Relaxed crystal structures

V2O(PO4) (I41/amd), relaxed in r2SCAN:
{"group": "I4_1/amd", "origin": 2, "cell": {"a": 5.391, "c": 12.352}, "sites": [["V", "8c", 0, 0, 0], ["P", "4b", 0, 0.25, 0.375], ["O", "4a", 0, 0.75, 0.125], ["O", "16h", 0, 0.0114, 0.3074]]}
